Relaxed structures: amorphous SiO2/HfO2 with an oxide layer of 50% Mo and 50% Pa

Each slab has the added oxide between SiO2 below and HfO2 above. Learned potentials melted, quenched and relaxed it. DFT then relaxed only its middle, for up to 12 steps.

A slab (Hf24Mo4O118Pa4Si24), relaxed in r2SCAN:
174
Lattice="10.5 0 0 0 10.5 0 0 0 31" pbc="T T F"
O 2.502 4.258 5.423
O 5.231 5.897 5.645
O 10.445 3.09 5.841
Si 3.899 4.96 6.072
O 7.493 2.953 6.266
O 7.966 6.501 6.301
Si 1.437 3.488 6.436
O 4.702 3.563 6.4
Si 9.06 3.06 6.781
Si 6.396 6.218 6.789
O 0.376 6.528 6.814
O 3.147 6.063 7.045
O 2.119 2.193 7.1
Si 6.14 3.351 7.149
Si 9.309 6.097 7.184
O 9.16 4.525 7.426
O 5.918 7.503 7.644
O 6.425 4.864 7.726
Si 1.668 5.991 7.735
O 9.197 1.808 7.815
O 1.319 4.409 7.795
O 5.834 2.175 8.218
O 5.696 10.062 8.383
O 3.481 0.656 8.464
O 9.209 6.753 8.633
Si 2.323 1.757 8.652
Si 6.169 8.598 8.804
Si 5.029 0.92 8.883
O 7.749 8.847 8.995
O 0.892 1.212 9.174
O 1.892 6.64 9.215
Si 9.854 1.72 9.297
O 2.919 2.761 9.801
Si 8.671 7.75 9.777
O 10.044 3.215 9.899
O 8.888 0.812 10.184
O 5.556 8.13 10.256
O 4.967 1.236 10.48
O 9.498 8.795 10.713
Si 2.017 6.299 10.783
O 7.91 6.823 10.858
Si 3.74 2.128 11.08
O 0.696 5.407 11.091
O 3.432 5.567 11.093
Si 10.254 4.091 11.232
O 6.103 5.025 11.243
Si 8.617 10.1 11.215
O 7.004 9.883 11.416
O 8.741 4.471 11.635
O 2.029 7.694 11.618
Si 5.806 8.811 11.749
Si 7.554 5.533 11.753
Si 4.639 4.859 11.913
O 2.734 1.225 11.95
O 4.309 3.292 12.013
O 4.245 9.19 12.137
O 0.455 3.205 12.377
O 9.2 0.038 12.641
Si 2.886 8.505 12.727
O 6.305 8.113 13.136
O 7.498 5.859 13.346
O 4.766 5.478 13.39
O 1.962 9.694 13.415
Si 2.532 0.757 13.482
Si 0.257 2.794 13.925
Si 8.697 0.686 14.03
O 3.21 7.521 13.959
O 9.28 2.18 14.11
O 7.089 0.665 14.213
O 1.396 1.653 14.214
O 9.067 7.916 14.175
O 3.918 0.694 14.283
Si 3.838 6.129 14.524
Mo 7.522 7.315 14.519
O 0.308 4.097 14.879
O 2.664 5.106 14.882
O 9.37 10.287 15.186
O 0.677 6.83 15.449
Pa 5.554 0.083 15.528
O 5.487 2.42 15.74
O 6.892 8.713 15.718
O 4.692 6.576 15.836
Pa 0.381 9.112 15.943
Mo 1.156 5.277 16.105
O 7.721 6.38 16.061
O 4.229 9.413 16.411
O 8.051 2.957 16.54
O 1.715 3.283 16.843
O 0.607 0.624 16.869
Mo 6.499 2.742 17.145
O 1.913 8.581 17.116
O 9.45 8.489 17.313
O 10.303 5.236 17.383
O 2.44 5.832 17.372
Pa 3.876 7.555 17.558
O 6.285 0.929 17.727
Hf 7.691 7.676 17.688
Mo 1.136 2.008 17.875
O 5.972 4.296 17.869
O 5.957 8.498 18.316
O 2.692 1.21 18.391
O 9.97 2.735 18.387
O 7.755 6.187 19.151
Pa 9.762 4.679 19.397
O 3.58 8.474 19.417
O 4.418 6.092 19.452
O 1.392 3.394 19.592
O 8.123 8.754 19.603
O 0.715 0.844 19.693
O 8.099 0.782 19.674
O 7.801 3.572 19.671
O 1.062 5.925 19.714
Hf 6.364 10.196 19.688
O 4.425 3.488 19.842
O 0.851 8.849 19.843
O 4.501 0.379 19.935
Hf 6.11 4.77 19.918
Hf 2.542 10.228 19.921
Hf 2.792 4.824 20.07
Hf 9.683 10.094 20.202
O 9.568 6.316 21.107
Hf 7.881 7.416 21.148
Hf 4.495 2.044 21.246
Hf 7.976 2.208 21.206
Hf 0.919 7.386 21.19
Hf 4.374 7.539 21.153
Hf 0.932 2.235 21.266
O 6.168 6.306 21.307
O 2.627 1.095 21.434
O 6.306 1.078 21.359
O 6.113 8.861 21.398
O 9.774 3.605 21.472
O 2.764 6.321 21.476
O 9.69 1.04 21.647
O 2.634 3.639 21.728
O 6.208 3.589 21.665
O 9.606 8.781 21.73
O 2.732 8.885 21.688
O 0.929 2.458 23.314
O 4.426 2.458 23.314
O 7.928 2.461 23.313
O 0.93 7.709 23.316
O 4.428 7.709 23.317
O 7.931 7.71 23.316
O 0.934 4.986 23.511
O 4.433 4.985 23.51
O 7.934 4.987 23.508
O 0.933 10.235 23.51
O 4.432 10.234 23.51
O 7.933 10.236 23.507
Hf 2.683 3.87 23.8
Hf 6.183 3.872 23.798
Hf 9.683 3.872 23.798
Hf 2.682 9.121 23.802
Hf 6.182 9.122 23.799
Hf 9.682 9.122 23.8
Hf 0.933 1.207 24.898
Hf 4.433 1.208 24.898
Hf 7.934 1.208 24.896
Hf 0.935 6.457 24.9
Hf 4.435 6.455 24.9
Hf 7.934 6.457 24.899
O 2.683 0.059 25.324
O 6.184 0.06 25.323
O 9.683 0.06 25.324
O 2.679 2.5 25.273
O 6.18 2.502 25.269
O 9.68 2.502 25.269
O 2.686 5.309 25.325
O 6.186 5.31 25.324
O 9.684 5.31 25.324
O 2.68 7.75 25.275
O 6.18 7.751 25.272
O 9.683 7.751 25.273

A slab (Hf24Mo4O118Pa4Si24), relaxed in r2SCAN:
174
Lattice="10.5 0 0 0 10.5 0 0 0 30" pbc="T T F"
O 4.016 4.548 5.121
O 1.372 5.433 5.24
O 9.2 5.596 5.193
O 5.059 8.904 5.202
O 6.581 5.103 5.327
O 3.246 7.139 5.301
O 7.426 7.683 5.366
O 7.062 10.428 5.439
O 5.934 2.507 5.485
O 8.515 2.015 5.588
O 2.529 9.743 5.579
Si 2.9 5.617 5.708
O 0.161 3.307 5.761
Si 5.436 4.038 5.793
Si 7.759 6.128 5.775
O 0.315 0.647 5.891
Si 0.003 4.905 5.914
Si 3.629 8.592 5.872
Si 6.535 8.962 5.868
Si 7.073 1.446 6.018
Si 9.963 1.967 6.291
Si 1.467 10.311 6.664
O 2.956 5.472 7.334
O 5.168 4.098 7.408
O 7.894 6.068 7.386
O 0.84 8.974 7.382
O 10.377 5.223 7.513
O 3.792 8.636 7.508
O 6.391 8.9 7.507
O 7.075 1.338 7.637
O 2.117 0.875 7.738
O 9.82 1.981 7.911
O 5.305 6.587 7.867
Si 4.356 5.309 8.132
O 4.625 1.343 8.216
Si 5.158 8.145 8.25
O 9.102 9.935 8.242
Si 9.157 5.873 8.366
Si 8.647 0.953 8.503
Si 10.273 8.836 8.608
O 9.658 7.357 8.815
Si 3.185 1.17 8.933
Si 6.135 1.572 9.203
O 6.374 3.172 9.52
O 8.578 4.918 9.546
O 4.057 5.214 9.691
O 7.813 1.173 9.807
O 4.979 8.3 9.833
O 2.988 2.472 9.921
O 2.899 10.417 9.918
O 0.468 9.27 9.982
O 5.553 0.691 10.436
Si 7.394 4.131 10.366
Si 1.779 9.691 10.829
O 6.377 5.207 11.036
Si 4.76 5.272 11.15
Si 4.218 8.188 11.284
O 2.599 8.364 11.28
Si 3.198 2.668 11.536
O 8.11 3.304 11.538
O 4.135 3.968 11.898
O 4.45 6.689 11.86
O 1.234 0.126 12.009
Si 5.216 0.438 11.991
O 3.916 1.392 12.229
O 4.865 9.361 12.195
O 1.768 2.731 12.264
O 9.931 1.877 12.843
Si 0.994 1.448 12.935
Si 8.998 3.178 12.876
O 9.931 4.557 12.906
O 6.281 0.945 13.08
O 9.246 7.42 13.756
O 8.018 3.168 14.164
Mo 10.19 5.892 14.157
O 1.291 6.377 14.254
O 6.805 8.42 14.284
O 1.465 1.131 14.424
Pa 6.016 2.493 14.607
O 8.85 10.137 14.885
O 4.163 2.013 15.113
Mo 8.441 8.538 15.129
O 5.345 4.432 15.162
O 3.711 9.659 15.202
O 1.378 4.087 15.512
O 9.41 5.328 15.617
Hf 5.428 8.96 15.656
Hf 2.766 0.773 15.862
O 6.207 0.26 16.19
O 10.003 8.059 16.27
O 7.452 8.355 16.718
O 6.599 2.936 16.772
O 4.959 7.48 16.945
O 2.022 7.392 17.042
O 1.353 10.1 16.967
Hf 5.318 4.566 17.134
O 10.202 2.831 17.183
Mo 1.562 4.044 17.198
O 2.328 2.278 17.284
O 3.216 5.015 17.417
O 7.197 5.507 17.396
Pa 8.752 4.042 17.485
Mo 0.742 8.575 17.534
O 4.072 0.688 17.744
O 0.304 5.178 17.846
Pa 6.124 1.09 18.193
Hf 6.572 7.489 18.396
Hf 3.394 6.908 18.563
O 7.891 2.146 18.794
O 4.893 3.174 18.775
O 10.059 9.096 18.834
O 5.287 5.807 18.867
O 6.908 9.632 19.044
O 1.914 8.217 19.24
Hf 3.088 1.907 19.253
O 1.709 3.443 19.262
O 4.824 8.175 19.377
O 8.201 7.223 19.634
O 8.641 4.388 19.72
O 1.933 0.585 20.098
O 4.921 0.825 20.137
O 3.093 5.736 20.276
Hf 8.608 9.254 20.435
O 9.028 0.61 20.618
Hf 8.602 2.488 20.716
Pa 5.112 4.526 20.725
Hf 1.528 9.359 20.846
Hf 1.483 4.532 20.91
Hf 5.131 9.492 20.858
O 0.117 5.92 21.013
Hf 8.668 5.867 21.038
O 3.368 3.236 21.278
O 6.581 5.762 21.266
O 6.774 3.021 21.39
O 10.374 3.163 21.422
O 10.247 8.561 21.43
O 3.333 8.736 21.451
O 6.869 8.692 21.454
O 1.571 4.486 23.03
O 5.073 4.487 23.03
O 8.571 4.486 23.029
O 1.57 9.738 23.042
O 5.073 9.737 23.04
O 8.569 9.738 23.045
O 1.571 1.957 23.229
O 5.069 1.958 23.23
O 8.57 1.959 23.231
O 1.571 7.212 23.234
O 5.07 7.211 23.233
O 8.571 7.211 23.235
Hf 3.32 3.071 23.514
Hf 6.819 3.073 23.512
Hf 10.321 3.072 23.511
Hf 3.321 8.324 23.524
Hf 6.821 8.325 23.525
Hf 10.321 8.325 23.527
Hf 1.57 0.488 24.624
Hf 5.07 0.486 24.623
Hf 8.569 0.49 24.625
Hf 1.57 5.733 24.616
Hf 5.07 5.734 24.616
Hf 8.57 5.732 24.616
O 3.319 1.632 25.044
O 6.818 1.634 25.042
O 10.321 1.634 25.041
O 3.322 4.437 24.987
O 6.823 4.439 24.986
O 10.32 4.438 24.986
O 3.319 6.878 25.046
O 6.818 6.878 25.045
O 10.321 6.878 25.045
O 3.325 9.69 24.998
O 6.819 9.691 25.001
O 10.322 9.692 25.001

A slab (Hf24Mo4O118Pa4Si24), relaxed in r2SCAN:
174
Lattice="10.5 0 0 0 10.5 0 0 0 31" pbc="T T F"
O 4.233 2.712 5.544
O 6.726 3.791 5.474
O 1.91 1.123 5.933
O 9.252 4.657 5.97
O 4.84 5.424 6.138
Si 5.255 3.833 6.159
O 0.233 6.815 6.287
O 0.331 9.541 6.309
Si 3.357 1.663 6.46
Si 7.985 3.82 6.502
O 4.16 0.255 6.688
O 8.288 2.269 6.82
O 8.543 8.26 6.762
Si 10.364 5.351 6.925
Si 10.164 8.204 6.922
Si 1.011 0.326 7.035
O 1.026 4.237 7.068
O 6.202 9.382 7.162
O 4.175 7.852 7.294
Si 4.406 6.244 7.503
Si 4.647 9.438 7.541
O 10.489 1.35 7.74
O 2.946 2.609 7.741
O 5.408 3.419 7.755
Si 7.622 9.087 7.815
O 7.623 4.59 7.892
O 3.037 5.492 7.894
Si 8.918 1.454 8.058
Si 2.288 4.052 8.069
O 8.337 10.475 8.152
O 1.908 10.267 8.259
O 9.9 5.67 8.457
O 10.433 8.205 8.536
Si 6.268 4.406 8.745
O 5.475 5.844 8.712
O 4.267 9.809 9.082
O 7.386 8.302 9.2
O 8.599 2.178 9.456
Si 10.288 6.881 9.463
Si 2.784 10.446 9.586
O 2.358 4.02 9.698
O 2.989 1.464 10.096
O 6.394 3.859 10.264
O 0.491 2.655 10.362
O 1.047 6.837 10.501
O 9.012 6.912 10.534
O 9.409 9.419 10.51
Si 2.08 2.72 10.609
Si 8.22 8.334 10.555
O 1.711 9.878 10.699
Si 9.547 2.175 10.868
Si 0.206 9.872 11.37
O 7.112 8.667 11.65
O 10.084 0.852 11.752
O 8.725 3.248 11.756
Mo 6.728 3.269 12.02
Si 1.042 7.144 12.122
O 6.812 1.609 12.236
O 2.45 2.852 12.179
O 0.447 8.654 12.445
O 4.936 3.352 12.689
O 2.538 6.922 12.715
O 0.06 6.083 12.861
O 5.191 7.294 12.897
O 4.162 0.852 12.96
Si 3.678 2.403 13.134
Si 6.519 8.226 13.074
O 7.179 4.502 13.306
Si 3.75 7.431 13.652
O 7.77 7.418 13.712
O 3.475 9.01 13.927
O 6.028 9.56 13.876
Pa 8.878 5.647 14.023
Si 4.546 10.213 14.061
O 3.173 2.533 14.68
O 9.437 3.708 14.892
O 3.895 6.686 15.098
O 4.414 0.381 15.527
O 9.962 6.471 15.688
O 10.241 1.124 15.834
O 7.357 6.065 15.813
Si 3.613 1.71 16.032
Mo 9.414 2.61 16.336
O 7.598 2.731 16.73
O 4.653 2.65 16.815
O 1.917 6.027 17.008
O 0.67 8.892 16.97
O 2.434 1.277 17.065
Pa 3.98 6.524 17.219
O 0.005 3.365 17.407
Mo 7.341 6.555 17.466
Pa 0.178 6.942 17.524
O 5.863 7.638 17.479
O 5.924 5.155 17.836
O 8.571 7.934 17.836
Pa 0.645 0.29 17.864
Hf 6.109 3.211 17.947
O 9.151 1.134 18.101
O 8.648 5.318 18.073
O 3.258 8.16 18.115
O 3.464 4.662 18.62
O 10.311 9.406 19.52
O 5.068 2.53 19.628
O 7.471 3.204 19.627
O 2.312 10.192 19.658
O 0.517 1.351 19.795
O 7.301 6.738 19.771
O 9.952 6.662 19.805
O 2.065 6.523 19.866
O 4.511 6.597 19.948
Hf 8.824 1.604 20.029
O 4.794 10.105 20.022
O 7.743 10.228 20
Hf 8.587 8.408 20.095
Hf 3.419 8.491 20.137
O 9.881 3.431 20.235
Hf 8.597 4.987 20.199
Hf 3.499 1.286 20.271
O 2.587 3.158 20.267
Mo 3.149 5.05 20.294
Hf 0.757 10.157 21.282
Hf 0.9 2.878 21.433
Hf 6.062 3.061 21.37
Hf 5.975 6.713 21.393
Hf 6.214 10.199 21.445
O 6.999 4.892 21.532
Hf 0.642 6.713 21.46
O 1.894 8.433 21.513
O 7.254 1.518 21.604
O 1.718 4.883 21.624
O 7.143 8.378 21.636
O 4.442 4.773 21.685
O 2.08 1.191 21.793
O 9.815 8.423 21.826
O 9.879 1.273 21.881
O 4.695 1.433 21.898
O 9.653 5.283 21.924
O 4.617 8.33 21.865
O 0.48 3.157 23.522
O 5.73 3.159 23.521
O 0.477 6.647 23.523
O 5.729 6.649 23.523
O 0.476 10.148 23.519
O 5.725 10.153 23.517
O 3.202 3.149 23.722
O 8.451 3.151 23.715
O 3.2 6.647 23.722
O 8.45 6.65 23.719
O 3.197 10.145 23.715
O 8.449 10.151 23.71
Hf 4.311 1.397 24.003
Hf 9.563 1.401 24.001
Hf 4.316 4.899 24.009
Hf 9.566 4.9 24.006
Hf 4.311 8.397 24.005
Hf 9.562 8.4 24.002
Hf 1.727 3.147 25.109
Hf 6.978 3.149 25.105
Hf 1.726 6.644 25.11
Hf 6.978 6.65 25.108
Hf 1.725 10.143 25.106
Hf 6.977 10.149 25.101
O 0.429 1.401 25.475
O 2.87 1.392 25.528
O 5.681 1.403 25.475
O 8.122 1.397 25.526
O 0.433 4.899 25.483
O 2.875 4.895 25.535
O 5.684 4.902 25.485
O 8.125 4.898 25.529
O 0.429 8.396 25.478
O 2.871 8.397 25.533
O 5.681 8.404 25.476
O 8.122 8.403 25.527

A slab (Hf24Mo4O118Pa4Si24), relaxed in r2SCAN:
174
Lattice="10.5 0 0 0 10.5 0 0 0 31" pbc="T T F"
O 2.177 1.953 5.284
O 4.917 3.121 5.546
O 10.025 1.533 5.702
O 7.594 2.522 5.798
O 1.139 9.95 5.804
O 7.888 10.375 5.931
Si 1.027 1.058 6.062
Si 3.613 2.255 6.057
O 4.228 0.771 6.231
Si 8.544 1.323 6.347
O 7.317 7.693 6.328
Si 6.32 3.353 6.383
O 6.665 4.953 6.39
O 0.892 7.412 6.543
O 9.104 5.886 6.664
O 3.289 8.769 6.682
O 0.946 4.78 6.885
Si 1.653 8.799 6.851
Si 7.343 9.203 6.931
Si 7.544 6.204 6.971
Si 0.102 6.146 7.192
Si 4.272 9.977 7.2
O 5.803 9.532 7.323
O 3.107 3.1 7.357
O 1.308 1.248 7.668
O 6.145 2.661 7.861
Si 2.081 4.221 7.892
O 8.712 1.345 7.991
O 3.034 5.487 8.248
O 8.376 9.32 8.211
O 1.35 9.315 8.393
O 7.179 6.339 8.549
O 3.615 0.023 8.585
Si 2.012 0.276 8.779
O 10.498 6.438 8.772
Si 8.544 0.18 9.115
O 1.442 3.792 9.324
O 5.252 4.474 9.334
Si 5.879 3.01 9.424
Si 4.018 5.464 9.519
O 4.688 6.896 9.616
Si 6.289 7.029 9.715
O 6.35 8.623 9.678
O 7.205 0.441 9.999
O 7.289 3.081 10.145
O 1.907 0.977 10.201
O 9.675 0.053 10.281
Si 10.041 6.136 10.299
O 4.901 2.117 10.374
O 8.97 4.94 10.383
Si 1.77 4.378 10.814
Si 6.555 9.704 10.825
O 3.248 5.022 10.857
O 9.712 2.515 10.957
Si 8.496 3.579 11.05
O 9.358 7.4 11.019
O 0.79 5.601 11.183
O 6.861 6.573 11.154
O 5.22 10.24 11.518
Si 9.744 1.02 11.606
Si 1.96 1.559 11.704
Si 4.89 1.298 11.789
O 1.74 3.152 11.841
Si 7.998 7.478 11.912
O 7.508 9.023 11.935
O 0.673 0.827 12.382
O 3.386 1.263 12.397
O 7.999 3.555 12.612
O 8.506 0.976 12.655
O 5.976 1.867 12.858
Si 7.528 2.136 13.28
O 8.074 6.927 13.4
O 10.274 8.784 13.398
O 2.908 8.053 14.32
O 5.241 6.677 14.453
Pa 0.877 9.1 14.837
O 7.713 2.125 14.894
O 0.203 6.545 14.851
O 2.922 2.631 15.143
O 0.334 0.684 15.151
O 0.32 3.622 15.228
O 2.704 5.491 15.169
Hf 8.601 7.011 15.231
O 5.461 4.033 15.403
Mo 3.881 7.023 15.364
Mo 0.859 5.154 15.819
O 8.341 5.164 15.821
O 9.48 8.633 16.149
O 6.865 0.048 16.196
Mo 3.855 3.71 16.179
O 2.555 10.495 16.23
O 6.954 7.218 16.482
Pa 1.26 1.716 16.575
Mo 7.8 1.605 16.727
Hf 6.618 5.12 16.724
O 4.324 8.27 16.677
O 1.406 8.142 16.891
O 9.523 1.846 16.974
O 4.466 5.652 17.039
O 2.071 4.148 17.117
O 7.075 3.084 17.35
O 0.083 5.537 17.354
O 4.229 2.725 17.512
Pa 6.421 9.13 17.754
Hf 2.825 9.261 17.853
Hf 10.167 8.742 18.087
O 0.931 10.438 18.125
O 7.718 0.674 18.417
O 4.568 10.261 18.407
O 8.207 8.604 18.56
O 1.125 2.426 18.798
O 6.401 5.033 18.802
O 3.044 7.343 19.093
Hf 4.49 5.914 19.157
O 5.785 7.587 19.216
Pa 1.034 4.667 19.33
O 0.012 7.243 19.304
O 9.53 4.251 19.485
O 3.01 4.593 19.603
O 2.529 9.725 19.927
O 9.976 9.784 20.013
Hf 1.009 0.859 20.11
Hf 7.676 4.122 20.092
O 6.289 9.958 20.295
Hf 4.331 0.139 20.442
Hf 8.172 0.254 20.427
O 6.697 2.358 20.514
O 9.702 1.738 20.644
O 2.898 1.636 20.665
Hf 2.668 7.803 21.09
Hf 9.946 7.871 21.133
O 7.796 5.894 21.159
O 1.151 6.065 21.208
O 4.64 6.203 21.189
Hf 6.26 7.952 21.159
O 8.126 8.753 21.423
O 4.398 8.847 21.477
O 1.069 8.693 21.768
O 1.087 3.526 21.965
O 8.139 3.548 22.129
O 4.581 3.514 22.157
O 4.716 0.987 22.348
O 1.034 1.025 22.363
O 8.019 0.963 22.386
Hf 2.85 2.509 22.547
Hf 6.308 2.503 22.572
Hf 9.881 2.467 22.59
O 2.818 6.923 22.976
O 6.32 6.922 22.971
O 9.833 6.919 22.975
Hf 1.09 5.385 23.175
Hf 4.59 5.388 23.173
Hf 8.095 5.386 23.173
O 6.329 9.495 23.641
O 2.839 4.4 23.672
O 6.34 4.402 23.67
O 9.839 4.396 23.68
O 2.823 9.493 23.653
O 9.823 9.489 23.656
Hf 1.069 0.092 24.2
Hf 4.571 0.094 24.19
Hf 8.072 0.094 24.202
O 2.829 1.43 24.355
O 6.328 1.43 24.357
O 9.83 1.426 24.373
Hf 2.826 7.825 24.782
Hf 6.327 7.83 24.776
Hf 9.829 7.822 24.783
O 1.08 6.571 24.92
O 4.58 6.575 24.914
O 8.08 6.577 24.911
O 1.075 9.012 25.502
O 4.582 9.016 25.493
O 8.069 9.015 25.502

A slab (Hf24Mo4O118Pa4Si24), relaxed in r2SCAN:
174
Lattice="10.5 0 0 0 10.5 0 0 0 30" pbc="T T F"
O 7.251 0.693 5.139
O 4.544 0.043 5.223
O 0.292 7.362 5.17
O 1.915 9.595 5.295
O 9.718 9.804 5.255
O 3.735 7.748 5.364
O 5.562 2.706 5.613
O 0.119 4.393 5.588
Si 0.486 8.895 5.74
Si 3.477 9.357 5.745
Si 5.759 1.071 5.777
Si 8.717 0.44 5.871
O 9.642 1.796 5.87
O 4.323 5.068 5.87
Si 0.344 5.976 6.067
Si 3.5 6.407 6.327
Si 5.507 4.121 6.485
O 1.92 6.02 6.544
Si 10.071 3.192 6.582
O 6.832 5.11 6.617
O 9.479 6.137 6.996
O 8.721 3.647 7.347
O 8.28 10.356 7.343
O 5.866 0.78 7.373
O 0.529 8.757 7.374
O 3.595 9.379 7.374
Si 8.234 5.179 7.484
O 0.654 3.058 7.798
O 4.152 6.838 7.754
O 6.113 8.684 7.759
O 5.189 3.599 7.993
Si 6.819 10.139 8.026
Si 4.563 8.34 8.178
O 0.574 0.648 8.37
Si 0.458 9.596 8.746
O 7.861 5.818 8.92
Si 0.522 2.092 9.073
Si 5.484 3.156 9.531
O 9.628 9.268 9.57
O 4.319 8.47 9.735
O 1.716 9.219 9.702
O 6.815 10.262 9.656
O 7.05 2.759 9.815
O 9.64 2.125 9.91
O 4.414 1.996 10.012
O 1.787 2.494 9.975
O 5.194 4.422 10.483
Si 8.343 5.914 10.476
Si 8.454 2.936 10.652
O 8.965 4.461 10.748
O 9.4 7.074 10.842
Si 3.021 1.96 10.857
Si 9.545 8.676 11.085
Si 6.798 9.919 11.249
Si 4.372 8.118 11.294
Si 1.876 9.536 11.288
O 2.521 0.531 11.439
O 7.018 6.132 11.371
O 4.454 6.562 11.643
Si 5.595 5.437 11.655
O 8.239 9.366 11.703
O 5.697 8.866 11.786
O 0.388 9.2 11.886
O 2.982 8.584 11.979
O 6.46 0.733 12.12
O 3.203 3.012 12.11
O 8.316 2.469 12.197
O 0.858 4.691 12.206
Mo 2.151 4.167 13.135
O 5.58 4.732 13.098
Si 7.365 1.572 13.158
O 8.845 7.424 13.632
O 2.937 5.603 13.813
O 6.338 2.447 14.056
O 8.229 0.666 14.185
Si 5.714 3.875 14.45
O 1.493 3.154 14.461
O 1.19 7.617 14.538
O 2.323 0.021 14.628
Pa 9.546 7.605 15.308
O 4.378 3.76 15.38
O 8.756 2.781 15.452
O 6.686 4.671 15.526
Pa 2.673 7.113 15.639
O 10.456 9.863 15.726
O 5.022 8.939 15.855
O 9.163 5.463 15.986
O 7.954 9.16 15.95
Mo 1.755 0.07 16.21
Pa 8.83 0.616 16.226
O 1.654 5.278 16.304
O 4.253 6.367 16.506
Pa 2.096 3.356 16.649
Mo 8.463 4.02 16.641
O 0.448 1.536 16.771
O 2.945 1.376 16.914
Mo 6.319 8.955 16.958
O 2.308 9.077 16.987
Hf 5.304 4.765 17.139
O 10.493 7.55 17.124
O 6.843 0.41 17.248
O 6.883 7.229 17.154
O 6.952 3.447 17.681
O 9.649 3.471 17.837
O 3.946 3.584 17.939
O 5.653 8.788 18.677
O 8.919 0.671 18.756
O 1.608 3.253 18.779
O 5.481 5.74 18.93
O 8.635 5.86 19.047
O 1.453 6.094 19.014
O 8.524 8.456 19.028
O 4.984 0.719 19.071
Hf 6.834 1.758 19.108
Hf 10.302 7.15 19.101
O 1.68 0.802 19.27
Hf 3.459 2.042 19.417
Hf 10.418 2.05 19.409
Hf 6.965 7.164 19.4
O 8.326 2.862 19.985
O 5.549 2.995 19.987
O 0.162 8.765 20.302
O 3.4 8.807 20.411
Hf 1.685 4.858 20.519
Hf 8.694 9.845 20.502
Hf 5.105 9.791 20.55
O 3.246 3.529 20.733
Hf 8.793 4.636 20.684
Hf 4.949 4.772 20.666
Hf 1.802 9.885 20.67
O 7.006 0.614 20.841
O 0.073 3.55 20.754
O 6.819 8.554 20.896
O 10.275 0.739 21.06
O 3.471 0.788 21.133
O 6.915 5.741 21.055
O 3.388 5.986 21.12
O 10.341 6.057 21.068
O 1.654 4.819 22.73
O 5.154 4.817 22.728
O 8.651 4.82 22.731
O 1.655 10.07 22.727
O 5.152 10.066 22.729
O 8.651 10.069 22.726
O 1.654 2.096 22.923
O 5.153 2.093 22.923
O 8.652 2.095 22.922
O 1.652 7.345 22.921
O 5.153 7.342 22.923
O 8.652 7.344 22.922
Hf 3.402 0.979 23.214
Hf 6.902 0.979 23.213
Hf 10.403 0.982 23.21
Hf 3.401 6.228 23.211
Hf 6.902 6.228 23.214
Hf 10.402 6.23 23.214
Hf 1.654 3.565 24.314
Hf 5.154 3.564 24.312
Hf 8.653 3.564 24.313
Hf 1.654 8.815 24.31
Hf 5.153 8.812 24.312
Hf 8.653 8.815 24.31
O 3.403 2.415 24.741
O 6.903 2.415 24.739
O 10.403 2.417 24.738
O 3.403 4.856 24.685
O 6.9 4.855 24.686
O 10.402 4.858 24.687
O 3.402 7.664 24.736
O 6.903 7.665 24.739
O 10.403 7.668 24.738
O 3.402 10.105 24.686
O 6.903 10.106 24.685
O 10.402 10.108 24.679
